Relaxed point defects in Pr3BiO4Br4 (P4mm)

Each is one defect in a periodic cell, named by the atoms that it adds and removes. Nearby atoms may have rearranged, and its site needn't be the most stable one. Unless it was free, the lattice is the bulk crystal's, which may come from another functional.

Pr in place of one Br atom (Bi4Br15O16Pr13, charge -1, atomic moments summing to 0.5 μB), loosely relaxed in r2SCAN+rVV10:
48
Lattice="5.7247 5.7247 -7.5941 5.7247 -5.7247 -7.5941 -5.7247 5.7247 -7.5941" pbc="T T T"
Br 2.807 2.909 -18.871
Br 2.806 8.516 -18.869
Br 5.709 2.885 -16.793
Br 2.863 5.712 -16.714
Pr 5.72 5.711 -15.215
Bi 2.855 2.921 -15.141
Bi 2.855 8.502 -15.14
Pr 0.037 5.71 -14.982
O 1.4 1.488 -14.171
O 4.254 1.482 -14.155
O 1.4 9.936 -14.17
O 7.017 1.36 -13.987
O 4.258 4.273 -13.97
O 4.257 7.149 -13.968
O 1.499 4.238 -13.878
O 7.114 4.325 -13.901
O 1.498 7.185 -13.878
Pr 2.811 -0.014 -13.161
Pr 8.55 -0.013 -12.926
Pr 5.749 2.783 -12.826
Pr -0.042 2.765 -12.731
Pr 2.899 5.711 -12.674
Pr -0.044 8.658 -12.732
Br 5.809 -0.015 -11.406
Br 2.865 -2.721 -11.318
Br 2.865 2.697 -11.322
Br 0.013 5.71 -11.27
Br 5.7 5.708 -11.228
Br 0.361 -0.013 -11.107
Pr 3.337 -0.009 -9.96
Br 2.859 5.713 -9.266
Br 5.605 -2.632 -9.196
Br 5.6 2.595 -9.196
Br -0.016 2.811 -9.198
Br -2.897 5.715 -9.207
Pr 0.081 5.711 -7.759
Bi 2.827 -2.364 -7.722
Bi 2.825 2.34 -7.721
Pr 5.573 5.713 -7.701
O -1.471 4.216 -6.561
O 1.291 4.338 -6.392
O 4.424 -4.386 -6.277
O 1.389 1.372 -6.307
O 4.424 4.361 -6.279
O 4.284 -1.433 -6.244
O 4.283 1.406 -6.245
Pr 0.023 2.914 -5.231
Pr 2.837 -0.013 -5.013

Pr in place of one Br atom (Bi4Br15O16Pr13, charge -3, atomic moments summing to 0.6 μB), loosely relaxed in r2SCAN+rVV10:
48
Lattice="5.7247 5.7247 -7.5941 5.7247 -5.7247 -7.5941 -5.7247 5.7247 -7.5941" pbc="T T T"
Br 2.845 8.514 -18.926
Br 2.769 2.942 -18.847
Br 5.659 2.863 -16.805
Br 2.868 5.733 -16.728
Bi 2.856 8.544 -15.183
Bi 2.861 2.933 -15.144
Pr -0.04 5.794 -15.052
O 1.413 1.505 -14.167
O 4.263 1.505 -14.145
O 1.42 9.963 -14.128
O 4.259 4.259 -13.967
O 1.495 7.197 -13.953
O 4.27 7.161 -14.022
O 6.991 1.371 -13.932
O 1.488 4.251 -13.919
O 7.101 4.311 -13.866
Pr 2.833 0.01 -13.124
Pr 8.551 -0.015 -12.89
Pr 5.729 2.803 -12.766
Pr 2.89 5.729 -12.756
Pr -0.044 8.649 -12.751
Pr -0.023 2.795 -12.74
Br 2.864 8.542 -11.431
Br 5.724 0.044 -11.309
Br 2.883 2.644 -11.25
Br 0.083 5.7 -11.214
Br 5.662 5.771 -11.243
Br 0.29 -0.022 -11.131
Pr 3.147 -0.306 -9.956
Br 5.533 -2.632 -9.189
Br -0.175 2.865 -9.223
Br 5.907 2.913 -9.218
Br -2.884 5.744 -9.227
Br 2.87 5.761 -9.204
Bi 2.877 2.027 -8.057
Pr 0.084 5.71 -7.732
Pr 5.585 5.689 -7.663
Bi 2.8 -2.476 -7.617
Pr 0.057 0.031 -7.629
O -1.456 4.251 -6.552
O 1.299 4.387 -6.359
O 1.403 1.342 -6.25
O 4.445 -4.398 -6.233
O 4.313 -1.414 -6.229
O 4.421 4.375 -6.24
O 4.348 1.364 -6.122
Pr 0.056 2.911 -5.277
Pr 2.85 0.006 -5.016

Pr in place of one Br atom (Bi4Br15O16Pr13, charge -5, atomic moments summing to 0.7 μB), loosely relaxed in r2SCAN+rVV10:
48
Lattice="5.7247 5.7247 -7.5941 5.7247 -5.7247 -7.5941 -5.7247 5.7247 -7.5941" pbc="T T T"
Br 5.439 2.773 -16.871
Br 2.842 5.709 -16.689
Bi 2.842 2.903 -15.155
Bi 2.841 8.517 -15.169
O 1.462 1.457 -14.077
O 4.281 1.459 -14.132
O 1.46 9.963 -14.09
O 1.474 4.238 -13.964
O 4.268 4.244 -14.011
O 1.47 7.182 -13.978
O 4.267 7.177 -14.027
O 6.996 1.327 -13.911
Pr 2.894 -0.019 -13.089
Pr 8.573 -0.012 -12.901
Pr 5.779 2.813 -12.807
Pr 2.881 5.714 -12.821
Pr -0.035 2.804 -12.718
Pr -0.038 8.619 -12.737
Br 2.908 -2.849 -11.374
Br 2.903 2.812 -11.353
Br 8.531 -2.755 -11.336
Br 8.536 2.729 -11.326
Br 5.619 5.723 -11.274
Br 5.64 -0.02 -11.189
Br 0.184 5.72 -11.185
Br 0.128 -0.016 -11.128
Pr 2.891 -0.033 -9.958
Br -0.266 2.927 -9.277
Br 5.91 -2.958 -9.207
Br 5.9 2.94 -9.22
Br -2.876 5.716 -9.235
Br 2.907 5.72 -9.125
Bi 2.805 -2.185 -8.03
Bi 2.813 2.142 -8.042
Pr 0.106 5.718 -7.731
Pr 0.141 -0.02 -7.62
Pr 5.629 5.717 -7.649
Pr 5.544 -0.021 -7.494
O -1.445 4.238 -6.554
O 1.273 4.378 -6.329
O 4.463 -4.398 -6.239
O 1.395 -1.373 -6.203
O 1.405 1.349 -6.221
O 4.46 4.376 -6.249
O 4.38 1.335 -6.062
O 4.394 -1.356 -6.039
Pr 0.056 2.886 -5.236
Pr 2.863 -0.012 -4.979

Bi in place of one O atom (Bi5Br16O15Pr12, charge +1), loosely relaxed in r2SCAN+rVV10:
48
Lattice="5.7247 5.7247 -7.5941 5.7247 -5.7247 -7.5941 -5.7247 5.7247 -7.5941" pbc="T T T"
Br 8.604 2.769 -18.856
Br 2.832 2.865 -18.894
Br 5.653 5.683 -18.8
Br 6.024 2.575 -16.819
Br 2.524 6.187 -16.837
Bi 3.541 3.704 -16.082
Bi 2.027 1.746 -14.765
O 4.349 4.358 -14.13
O 4.135 1.244 -13.97
O 7.115 1.392 -14.031
O 7.155 4.266 -14.012
O 1.417 7.251 -13.959
O 1.242 4.449 -13.893
Pr 5.633 2.816 -12.868
Pr 8.569 0.003 -12.804
Pr 2.811 5.69 -12.819
Pr -0.008 8.586 -12.711
Pr -0.049 2.978 -12.618
Pr 2.905 -0.154 -12.448
Br 8.488 2.763 -11.454
Br 5.706 -0.023 -11.324
Br 2.857 2.848 -11.321
Br 0.036 5.743 -11.292
Br 5.673 5.656 -11.283
Br -2.684 5.342 -9.465
Br 5.653 -2.832 -9.169
Br 2.861 -0.032 -9.155
Br -0.021 2.841 -9.193
Br 5.627 2.798 -9.184
Br 2.783 5.647 -9.131
Pr 5.518 5.488 -7.868
Pr 5.639 0.025 -7.58
Pr 0.134 0.136 -7.621
Pr -0.061 5.595 -7.634
Bi 2.894 -2.892 -7.444
Bi 2.832 2.82 -7.443
Bi -2.9 2.929 -7.414
O 4.387 -4.337 -6.426
O -1.439 1.452 -6.413
O 1.409 4.217 -6.361
O 4.233 4.22 -6.383
O 4.209 -1.467 -6.339
O 1.456 1.434 -6.289
O 4.224 1.436 -6.307
O -1.486 4.228 -6.276
O -4.325 4.389 -6.33
Pr 2.838 -0.068 -5.055
Pr -0.041 2.817 -5.068

Bi in place of one O atom (Bi5Br16O15Pr12, charge +3), loosely relaxed in r2SCAN+rVV10:
48
Lattice="5.7247 5.7247 -7.5941 5.7247 -5.7247 -7.5941 -5.7247 5.7247 -7.5941" pbc="T T T"
Br 2.838 2.843 -18.949
Br 5.665 5.662 -18.796
Br 6.133 2.471 -16.892
Br 2.502 6.131 -16.863
Bi 3.786 3.769 -16.396
Bi 2.183 2.194 -14.686
O 4.333 4.336 -14.271
O 7.136 1.427 -13.988
O 7.169 4.275 -14.039
O 1.423 7.138 -13.988
O 4.274 7.174 -14.038
O 4.133 1.326 -13.915
O 1.319 4.137 -13.912
Pr 5.647 2.86 -12.861
Pr 2.86 5.651 -12.871
Pr 8.537 0 -12.761
Pr 0 8.539 -12.758
Pr 2.92 -0.214 -12.472
Pr -0.223 2.917 -12.468
Br 2.751 2.755 -11.42
Br 5.698 -0.059 -11.309
Br 8.434 2.917 -11.299
Br 5.632 5.635 -11.346
Br -0.061 5.688 -11.319
Br 2.925 8.445 -11.292
Br 2.891 -0.071 -9.167
Br -0.086 2.89 -9.184
Br 5.728 -2.981 -9.14
Br 5.589 2.808 -9.149
Br 2.811 5.595 -9.118
Br -2.976 5.72 -9.115
Pr 5.521 5.531 -7.768
Pr 5.623 -0.047 -7.587
Pr 0.174 0.178 -7.636
Pr -0.047 5.624 -7.587
Bi 2.849 2.847 -7.475
Bi 2.889 -2.89 -7.441
Bi -2.896 2.899 -7.434
O 4.235 1.412 -6.358
O 1.413 4.238 -6.358
O 4.223 4.224 -6.37
O 4.377 -4.328 -6.33
O 4.222 -1.487 -6.309
O 1.464 1.462 -6.302
O -1.487 4.227 -6.306
O -4.33 4.38 -6.326
Pr 2.816 -0.043 -5.088
Pr -0.041 2.82 -5.084

Bi in place of one O atom (Bi5Br16O15Pr12, charge +5), loosely relaxed in r2SCAN+rVV10:
48
Lattice="5.7247 5.7247 -7.5941 5.7247 -5.7247 -7.5941 -5.7247 5.7247 -7.5941" pbc="T T T"
Br 2.9 2.957 -18.889
Br 6.042 2.985 -16.897
Br 2.836 5.693 -16.694
Bi 3.668 2.972 -15.698
Bi 2.872 8.516 -15.118
Bi 0.969 2.187 -14.698
O 4.308 1.446 -14.203
O 4.338 4.277 -14.149
O 7.299 1.474 -14.004
O 7.136 4.31 -13.967
O 1.401 7.143 -14.004
O 4.252 7.152 -14.015
O 1.127 4.099 -13.885
Pr 2.835 5.665 -12.861
Pr 2.967 -0.136 -12.798
Pr 8.653 -0.02 -12.8
Pr 5.72 2.827 -12.774
Pr 0.008 8.638 -12.774
Pr -0.354 3.154 -12.028
Br 2.705 2.723 -11.543
Br 2.874 -2.865 -11.365
Br 5.742 -0.04 -11.435
Br 0.056 0.105 -11.379
Br 5.605 5.668 -11.33
Br 8.386 2.8 -11.176
Br -0.03 5.907 -11.164
Br 5.618 -2.712 -9.348
Br 5.559 2.574 -9.34
Br 2.829 5.714 -9.207
Br -2.973 5.773 -9.176
Br 2.88 -0.032 -9.143
Br -0.029 2.891 -9.087
Pr 5.564 5.129 -8.145
Pr 0.08 0.104 -7.683
Pr 0.118 5.654 -7.68
Pr 5.559 0.045 -7.549
Bi 2.809 2.799 -7.496
Bi 2.868 -2.704 -7.398
O -1.434 4.241 -6.482
O 4.275 4.261 -6.503
O -4.313 4.356 -6.519
O 4.75 -4.097 -6.416
O 1.42 1.461 -6.357
O 1.484 4.268 -6.396
O 4.213 1.478 -6.325
O 4.175 -1.406 -6.133
Pr -0.021 2.867 -5.173
Pr 2.757 0.085 -5.007

Bi in place of one O atom (Bi5Br16O15Pr12, charge -1), loosely relaxed in r2SCAN+rVV10:
48
Lattice="5.7247 5.7247 -7.5941 5.7247 -5.7247 -7.5941 -5.7247 5.7247 -7.5941" pbc="T T T"
Br 2.884 2.882 -18.912
Br 6.302 2.993 -16.88
Br 2.778 5.705 -16.727
Bi 3.46 2.928 -15.657
Pr 0.012 5.543 -15.065
Bi 2.832 8.555 -15.149
Bi 1.057 2.103 -14.655
O 4.408 1.44 -14.224
O 7.2 1.445 -14.06
O 4.297 4.319 -14.09
O 1.381 10.008 -14.127
O 1.464 7.214 -14.028
O 9.938 1.311 -13.915
O 1.111 4.693 -13.316
Pr 2.843 0.072 -12.993
Pr 8.56 -0.037 -12.759
Pr 5.714 2.852 -12.839
Pr 0.021 8.579 -12.768
Pr 2.905 5.763 -12.729
Pr -0.167 3.117 -12.207
Br 5.652 0.124 -11.541
Br 0.025 0.027 -11.322
Br 2.928 2.799 -11.34
Br 5.691 5.66 -11.289
Br 8.414 2.752 -11.239
Br -0.147 5.963 -10.995
Br 5.47 -2.577 -9.802
Br -2.919 5.568 -9.294
Br 2.831 5.71 -9.289
Br 5.67 2.612 -9.181
Br 0.026 2.831 -9.156
Br 2.913 0.018 -9.074
Pr 5.512 5.349 -7.94
Pr 0.084 5.704 -7.771
Pr 0.082 0.004 -7.679
Bi 2.871 2.723 -7.47
Bi 2.994 -2.909 -7.393
O -1.464 4.31 -6.558
O -1.418 1.457 -6.487
O 1.448 4.261 -6.478
O 1.445 -1.437 -6.369
O 4.225 4.169 -6.404
O 1.438 1.431 -6.35
O 4.267 1.37 -6.318
O 4.179 -1.474 -6.144
Pr -0.057 2.931 -5.224
Pr 2.793 0.004 -5.033
Br -2.905 2.965 -3.97

Bi in place of one O atom (Bi5Br16O15Pr12, charge +2, atomic moments summing to 0.7 μB), loosely relaxed in r2SCAN+rVV10:
48
Lattice="5.7247 5.7247 -7.5941 5.7247 -5.7247 -7.5941 -5.7247 5.7247 -7.5941" pbc="T T T"
Br 5.684 5.677 -18.877
Br 6.169 2.401 -16.918
Br 2.421 6.145 -16.88
Bi 3.887 3.86 -16.478
Bi 8.599 2.827 -15.043
Bi 2.82 8.604 -15.043
Bi 2.249 2.268 -14.658
O 4.315 4.318 -14.21
O 7.124 1.429 -13.99
O 7.164 4.269 -14.029
O 1.425 7.125 -13.986
O 4.265 7.168 -14.029
O 4.171 1.288 -13.882
O 10.039 1.395 -13.931
O 1.275 4.178 -13.867
O 1.398 10.042 -13.931
Pr 2.857 5.641 -12.851
Pr 8.517 0 -12.758
Pr 5.637 2.856 -12.847
Pr 0 8.518 -12.757
Pr 2.896 -0.203 -12.507
Pr -0.214 2.89 -12.5
Br 2.769 2.772 -11.391
Br 5.662 -0.068 -11.311
Br 8.431 2.925 -11.3
Br -0.075 5.654 -11.309
Br 5.655 5.659 -11.333
Br 2.938 8.444 -11.3
Br 2.864 -0.064 -9.162
Br -0.075 2.862 -9.186
Br 5.745 -2.97 -9.11
Br 5.59 2.833 -9.148
Br 2.836 5.595 -9.117
Br -2.97 5.745 -9.089
Pr 5.558 5.56 -7.708
Pr 5.625 -0.062 -7.586
Pr 0.157 0.164 -7.6
Pr -0.063 5.627 -7.591
Bi 2.854 2.853 -7.466
O 4.247 1.401 -6.368
O 4.223 4.223 -6.359
O 1.403 4.251 -6.372
O 4.205 -1.496 -6.322
O 1.48 1.48 -6.288
O -1.498 4.211 -6.33
Pr 2.822 -0.043 -5.092
Pr -0.043 2.829 -5.094
Br 2.838 2.845 -3.823

Bi in place of one O atom (Bi5Br16O15Pr12, charge +4, atomic moments summing to 0.8 μB), loosely relaxed in r2SCAN+rVV10:
48
Lattice="5.7247 5.7247 -7.5941 5.7247 -5.7247 -7.5941 -5.7247 5.7247 -7.5941" pbc="T T T"
Br 5.701 5.707 -18.866
Br 6.039 2.755 -16.93
Br 2.77 6.056 -16.868
Bi 3.533 3.53 -16.3
Bi 2.097 2.098 -14.362
O 4.288 4.292 -14.341
O 7.152 4.275 -14.06
O 4.272 7.159 -14.051
O 7.125 1.442 -14.024
O 1.44 7.13 -14.015
O 4.117 1.316 -13.878
O 1.312 4.111 -13.874
Pr 5.662 2.868 -12.865
Pr 2.867 5.663 -12.869
Pr 8.543 0.002 -12.804
Pr -0.002 8.546 -12.802
Pr 2.964 -0.315 -12.369
Pr -0.32 2.962 -12.375
Br 2.738 2.739 -11.416
Br 5.772 -0.061 -11.271
Br 8.381 2.932 -11.267
Br 5.639 5.636 -11.336
Br -0.064 5.758 -11.281
Br 2.937 8.386 -11.251
Br 2.904 -0.071 -9.164
Br 5.618 2.78 -9.164
Br -0.086 2.907 -9.183
Br 5.836 -2.96 -9.102
Br 2.781 5.619 -9.14
Br -2.948 5.821 -9.065
Pr 5.512 5.517 -7.808
Pr 0.135 0.145 -7.697
Pr 5.636 -0.05 -7.6
Pr -0.048 5.634 -7.604
Bi 2.903 -2.876 -7.452
Bi 2.843 2.842 -7.516
Bi -2.883 2.913 -7.44
O 1.45 1.449 -6.372
O 4.24 1.411 -6.398
O 1.413 4.244 -6.395
O 4.227 4.228 -6.417
O 4.386 -4.298 -6.344
O 4.215 -1.473 -6.306
O -1.474 4.22 -6.295
O -4.297 4.389 -6.327
Pr 2.795 -0.018 -5.127
Pr -0.015 2.799 -5.12
Br 2.87 2.871 -3.841

Bi in place of one O atom (Bi5Br16O15Pr12, charge -2, atomic moments summing to 0.7 μB), loosely relaxed in r2SCAN+rVV10:
48
Lattice="5.7247 5.7247 -7.5941 5.7247 -5.7247 -7.5941 -5.7247 5.7247 -7.5941" pbc="T T T"
Br 2.849 2.882 -18.906
Br 6.409 3.043 -16.928
Br 2.761 5.792 -16.756
Bi 3.599 2.77 -15.824
Pr 5.736 5.678 -15.235
Pr 0.044 5.529 -15.064
Bi 2.812 8.553 -15.15
Bi 1.138 2.123 -14.713
O 4.437 1.459 -14.095
O 7.202 1.454 -14.075
O 1.359 10.014 -14.118
O 9.953 1.285 -13.959
O 1.445 7.208 -14.029
O 4.399 4.414 -13.861
O 1.104 4.715 -13.267
Pr 2.852 0.078 -12.973
Pr 8.547 -0.034 -12.784
Pr 5.723 2.881 -12.771
Pr 0.013 8.572 -12.777
Pr 2.931 5.764 -12.699
Pr -0.124 3.083 -12.265
Br 5.673 0.112 -11.527
Br 0.012 0.023 -11.348
Br 8.464 2.716 -11.301
Br 2.896 2.787 -11.298
Br 5.702 5.739 -11.243
Br -0.222 5.964 -10.971
Br 5.409 -2.551 -9.78
Br -3.027 5.356 -9.343
Br 2.801 5.711 -9.294
Br 5.666 2.621 -9.197
Br -0.004 2.835 -9.16
Br 2.92 0.03 -9.064
Pr 5.497 5.366 -7.93
Pr 0.032 5.757 -7.77
Bi 2.848 2.714 -7.479
Bi 2.99 -2.903 -7.4
O -1.471 4.336 -6.573
O -1.43 1.485 -6.482
O 1.433 4.269 -6.497
O 1.471 -1.448 -6.365
O 4.203 4.152 -6.397
O 1.428 1.431 -6.349
O 4.26 1.366 -6.323
O 4.204 -1.482 -6.159
Pr -0.065 2.945 -5.243
Pr 2.794 -0.009 -5.051
Br -2.894 2.971 -4.015

Bi in place of one Br atom (Bi5Br15O16Pr12, charge +2), relaxed in r2SCAN+rVV10:
48
Lattice="5.7247 5.7247 -7.5941 5.7247 -5.7247 -7.5941 -5.7247 5.7247 -7.5941" pbc="T T T"
Br 2.864 2.861 -18.975
Br 5.716 2.859 -16.822
Br 2.865 5.708 -16.797
Pr 5.703 5.697 -15.294
Bi 2.864 2.86 -15.127
O 7.2 1.452 -14.091
O 9.978 1.452 -14.091
O 1.449 7.192 -14.091
O 1.449 9.977 -14.09
O 1.457 1.452 -14.002
O 4.271 1.452 -14.001
O 1.456 4.269 -14.002
O 4.272 4.269 -14.003
Pr 2.864 -0.059 -12.85
Pr -0.056 2.86 -12.847
Pr 5.783 2.86 -12.846
Pr 2.864 5.779 -12.849
Pr 8.589 0.039 -12.745
Pr 0.037 8.584 -12.741
Br 2.864 -2.864 -11.36
Br 0.033 0.029 -11.354
Br 5.697 0.03 -11.352
Br 0.028 5.688 -11.352
Br 5.696 5.688 -11.353
Br -2.861 2.86 -11.339
Bi 2.865 2.861 -10.219
Br 2.862 0.059 -9.361
Br 0.081 2.859 -9.388
Br 5.647 2.861 -9.388
Br 2.865 5.663 -9.361
Br 5.736 -2.867 -9.228
Br -2.862 5.739 -9.201
Pr 5.751 -0.029 -7.7
Pr -0.023 5.749 -7.699
Bi 2.864 -2.864 -7.58
Bi -2.861 2.86 -7.567
Bi 2.864 2.86 -7.171
O 1.475 -1.457 -6.497
O 4.253 -1.457 -6.498
O -1.446 1.467 -6.496
O -1.446 4.252 -6.496
O 1.372 1.367 -6.357
O 4.357 1.366 -6.357
O 1.371 4.353 -6.356
O 4.356 4.353 -6.356
Pr 2.864 -0.044 -5.151
Pr -0.034 2.86 -5.147
Pr 0.025 0.024 -0.105

Bi in place of one Br atom (Bi5Br15O16Pr12, charge +4), loosely relaxed in r2SCAN+rVV10:
48
Lattice="5.7247 5.7247 -7.5941 5.7247 -5.7247 -7.5941 -5.7247 5.7247 -7.5941" pbc="T T T"
Br 8.59 2.858 -18.906
Br 2.865 8.583 -18.897
Br 5.698 2.857 -16.8
Br 2.865 5.704 -16.775
Pr 5.672 5.667 -15.293
Bi 2.864 2.861 -15.096
O 7.205 1.435 -14.088
O 9.972 1.435 -14.088
O 1.435 7.197 -14.085
O 1.436 9.971 -14.084
O 1.464 1.459 -13.942
O 4.264 1.459 -13.942
O 1.464 4.262 -13.942
O 4.265 4.263 -13.944
Pr 2.864 -0.098 -12.846
Pr -0.096 2.859 -12.846
Pr 5.824 2.86 -12.846
Pr 2.864 5.819 -12.847
Pr 8.589 0.061 -12.711
Pr 0.06 8.585 -12.707
Br 0.006 0.005 -11.373
Br 5.72 0.008 -11.372
Br 0.009 5.714 -11.37
Br 5.719 5.714 -11.369
Bi 2.864 2.868 -9.993
Br 2.863 0.103 -9.354
Br 0.121 2.86 -9.386
Br 5.604 2.862 -9.385
Br 2.863 5.622 -9.349
Br 5.754 -2.87 -9.207
Br -2.861 5.745 -9.18
Pr 5.781 -0.058 -7.699
Pr -0.054 5.777 -7.696
Bi 2.864 -2.864 -7.582
Bi -2.861 2.86 -7.567
Bi 2.865 2.859 -7.103
O 1.48 -1.44 -6.493
O 4.248 -1.44 -6.493
O -1.432 1.473 -6.49
O -1.432 4.247 -6.49
O 1.439 1.43 -6.418
O 4.29 1.429 -6.418
O 1.439 4.289 -6.418
O 4.29 4.289 -6.418
Pr 2.864 -0.066 -5.117
Pr -0.057 2.86 -5.114
Br 2.863 2.859 -3.808
Pr 0.057 0.052 -0.102

Bi in place of one Br atom (Bi5Br15O16Pr12, charge -2), relaxed in r2SCAN+rVV10:
48
Lattice="5.7247 5.7247 -7.5941 5.7247 -5.7247 -7.5941 -5.7247 5.7247 -7.5941" pbc="T T T"
Br 2.864 2.875 -18.935
Br 5.592 5.707 -18.933
Br 2.864 8.55 -18.936
Br 5.686 2.846 -16.794
Br 2.863 5.709 -16.679
Pr 5.712 5.711 -15.258
Bi 2.863 2.836 -15.074
O 1.467 1.424 -14
O 4.259 1.424 -14
O 7.08 1.416 -14.042
O 1.45 4.245 -13.991
O 4.276 4.245 -13.991
O 7.152 4.285 -13.957
O 1.451 7.178 -13.991
Pr 8.588 -0.013 -12.982
Pr -0.024 2.796 -12.782
Pr 5.751 2.797 -12.782
Pr 2.864 5.711 -12.771
Pr -0.024 8.625 -12.78
Pr 2.863 -0.014 -12.735
Br 5.859 -0.016 -11.338
Br 2.864 2.918 -11.347
Br 0.006 5.714 -11.312
Br 5.72 5.714 -11.312
Br 2.863 8.509 -11.34
Bi 2.866 -0.009 -9.36
Br 5.766 -2.879 -9.202
Br -0.038 2.848 -9.2
Br 5.766 2.848 -9.2
Br -2.862 5.712 -9.192
Br 2.862 5.716 -9.158
Bi 2.863 -2.574 -7.677
Pr 5.74 -0.013 -7.666
Bi 2.864 2.558 -7.668
Pr 0.012 5.71 -7.685
Pr 5.714 5.71 -7.685
Bi -2.861 2.862 -7.481
O 1.358 4.277 -6.45
O 4.368 4.277 -6.451
O 4.371 -4.309 -6.448
O 4.3 -1.44 -6.363
O 1.427 1.414 -6.362
O 4.3 1.413 -6.362
O -1.449 1.453 -6.396
O -4.258 4.273 -6.405
O -1.465 4.273 -6.405
Pr 0.026 2.9 -5.186
Pr 2.863 -0.014 -5.132

Bi in place of one Br atom (Bi5Br15O16Pr12, charge -4), loosely relaxed in r2SCAN+rVV10:
48
Lattice="5.7247 5.7247 -7.5941 5.7247 -5.7247 -7.5941 -5.7247 5.7247 -7.5941" pbc="T T T"
Br 5.666 5.66 -18.88
Br 5.779 2.86 -16.796
Br 2.864 5.753 -16.766
Pr 5.721 5.721 -15.357
Bi 2.864 2.861 -14.663
O 1.269 1.26 -14.007
O 4.459 1.26 -14.005
O 7.187 1.444 -14.032
O 9.99 1.442 -14.034
O 1.268 4.463 -14.001
O 4.459 4.463 -14.001
O 1.445 7.187 -14.029
O 1.443 9.986 -14.03
Pr 8.588 -0.013 -12.866
Pr -0.006 8.585 -12.86
Pr 2.863 0.022 -12.768
Pr 0.033 2.86 -12.765
Pr 5.694 2.86 -12.764
Pr 2.863 5.703 -12.765
Br 2.863 -2.861 -11.389
Br 8.587 2.856 -11.399
Br 5.785 -0.064 -11.285
Br -0.058 5.783 -11.283
Bi 2.871 2.848 -11.047
Br 5.674 -2.864 -9.203
Br -0.173 2.858 -9.189
Br 5.901 2.857 -9.188
Br -2.859 5.695 -9.177
Br 2.862 5.874 -9.152
Br 2.864 -0.147 -9.148
Pr 5.732 -0.004 -7.763
Pr -0.004 5.724 -7.766
Bi 2.864 2.86 -7.585
Bi 2.864 -2.864 -7.512
Bi -2.86 2.86 -7.523
O 1.359 1.356 -6.478
O 4.37 1.356 -6.477
O 1.358 4.363 -6.481
O 4.369 4.362 -6.482
O 1.463 -1.449 -6.437
O 4.264 -1.45 -6.437
O -1.441 1.461 -6.435
O -1.441 4.261 -6.436
Pr 2.864 0.007 -5.268
Pr 0.009 2.861 -5.267
Br 2.864 2.859 -3.807
Br 0.06 0.058 -3.687
Pr 0.007 -0.001 -0.172

Bi in place of one Br atom (Bi5Br15O16Pr12, charge +3, atomic moments summing to 0.7 μB), loosely relaxed in r2SCAN+rVV10:
48
Lattice="5.7247 5.7247 -7.5941 5.7247 -5.7247 -7.5941 -5.7247 5.7247 -7.5941" pbc="T T T"
Br 2.864 2.86 -18.974
Br 5.705 2.858 -16.812
Br 2.864 5.702 -16.784
Pr 5.691 5.686 -15.291
Bi 2.864 2.86 -15.113
O 7.207 1.442 -14.098
O 9.971 1.442 -14.098
O 1.442 7.199 -14.096
O 1.442 9.97 -14.095
O 1.46 1.455 -13.972
O 4.268 1.454 -13.971
O 1.46 4.266 -13.972
O 4.269 4.266 -13.973
Pr 2.864 -0.089 -12.859
Pr -0.086 2.86 -12.859
Pr 5.814 2.86 -12.859
Pr 2.864 5.809 -12.86
Pr 8.588 0.041 -12.732
Pr 0.041 8.584 -12.73
Br 0.016 0.015 -11.369
Br 5.711 0.016 -11.368
Br 0.018 5.703 -11.367
Br 5.711 5.703 -11.369
Br 2.864 -2.865 -11.335
Br -2.861 2.86 -11.328
Bi 2.863 2.862 -10.173
Br 2.863 0.105 -9.368
Br 0.125 2.859 -9.391
Br 5.602 2.861 -9.391
Br 2.864 5.619 -9.367
Br 5.748 -2.868 -9.217
Br -2.861 5.747 -9.19
Pr 5.762 -0.039 -7.697
Pr -0.034 5.759 -7.696
Bi 2.864 -2.865 -7.591
Bi -2.861 2.86 -7.578
Bi 2.864 2.86 -7.174
O 1.482 -1.447 -6.504
O 4.246 -1.447 -6.504
O -1.439 1.475 -6.502
O -1.439 4.246 -6.501
O 1.408 1.402 -6.387
O 4.32 1.401 -6.386
O 1.407 4.318 -6.386
O 4.32 4.318 -6.386
Pr 2.864 -0.045 -5.139
Pr -0.038 2.86 -5.136
Pr 0.037 0.034 -0.102

Bi in place of one Br atom (Bi5Br15O16Pr12, charge +1, atomic moments summing to 0.7 μB), loosely relaxed in r2SCAN+rVV10:
48
Lattice="5.7247 5.7247 -7.5941 5.7247 -5.7247 -7.5941 -5.7247 5.7247 -7.5941" pbc="T T T"
Br 2.865 2.858 -18.965
Br 5.721 2.859 -16.8
Br 2.865 5.707 -16.801
Pr 5.726 5.689 -15.294
Bi 2.864 2.86 -15.117
O 1.443 7.19 -14.105
O 1.443 9.979 -14.104
O 1.455 1.449 -14.011
O 4.273 1.447 -14.011
O 7.178 1.446 -14.028
O 10 1.446 -14.027
O 1.454 4.273 -14.011
O 4.272 4.272 -14.011
Pr 2.864 -0.049 -12.842
Pr 8.589 0.01 -12.76
Pr -0.034 2.86 -12.82
Pr 5.761 2.86 -12.82
Pr 2.863 5.769 -12.841
Pr 0.023 8.584 -12.782
Br 2.864 -2.865 -11.381
Br 0.039 -0.014 -11.343
Br 5.69 -0.013 -11.343
Br -2.861 2.86 -11.338
Br 0.036 5.733 -11.342
Br 5.691 5.733 -11.344
Bi 2.864 2.86 -10.481
Br 0.094 2.857 -9.405
Br 5.635 2.862 -9.405
Br 5.732 -2.867 -9.206
Br -2.862 5.741 -9.205
Br 2.863 -0.118 -9.144
Br 2.865 5.84 -9.143
Pr 5.726 -0.036 -7.7
Pr 0.001 5.757 -7.7
Bi -2.861 2.86 -7.574
Bi 2.864 -2.865 -7.533
Bi 2.864 2.86 -7.357
O -1.441 1.465 -6.51
O -1.44 4.255 -6.511
O 1.452 -1.451 -6.434
O 4.274 -1.451 -6.435
O 1.397 1.399 -6.402
O 4.332 1.398 -6.401
O 1.397 4.322 -6.401
O 4.331 4.321 -6.4
Pr 2.864 -0.015 -5.167
Pr -0.02 2.86 -5.188
Pr 0.002 0.032 -0.105
